Relaxed crystal structures

TlPd2Se3 (P-3m1), relaxed in r2SCAN+rVV10:
{"group": "P-3m1", "cell": {"a": 7.394, "c": 5.706}, "sites": [["Pd", "1a", 0, 0, 0], ["Pd", "3e", 0.5, 0, 0], ["Se", "6i", 0.1691, 0.8309, 0.2254], ["Tl", "2d", "2/3", "1/3", 0.3559]]}

PdAsSe (C2/c), relaxed in r2SCAN+rVV10:
{"group": "C2/c", "cell": {"a": 15.22, "b": 5.984, "c": 6.053, "beta": 111.99}, "sites": [["Pd", "8f", 0.1119, 0.2471, 0.2685], ["As", "8f", 0.0844, 0.6218, 0.3723], ["Se", "8f", 0.1592, 0.8719, 0.1857]]}

PdGeSe (Pmn21), relaxed in r2SCAN+rVV10:
{"group": "Pmn2_1", "cell": {"a": 3.738, "b": 5.055, "c": 6.053}, "sites": [["Pd", "2a", 0, 0.76, 0], ["Ge", "2a", 0, 0.9526, 0.3733], ["Se", "2a", 0, 0.5634, 0.6177]]}

MgPdSe (F-43m), relaxed in r2SCAN+rVV10:
{"group": "F-43m", "cell": {"a": 6.091}, "sites": [["Mg", "4b", 0.5, 0.5, 0.5], ["Pd", "4c", 0.25, 0.25, 0.25], ["Se", "4a", 0, 0, 0]]}

CsPd2Se3 (R-3m), relaxed in r2SCAN+rVV10:
{"group": "R-3m", "cell": {"a": 7.324, "c": 21.316}, "sites": [["Pd", "3a", 0, 0, 0], ["Pd", "9e", 0.5, 0, 0], ["Se", "18h", 0.1707, 0.8293, 0.0605], ["Cs", "6c", 0, 0, 0.1996]]}
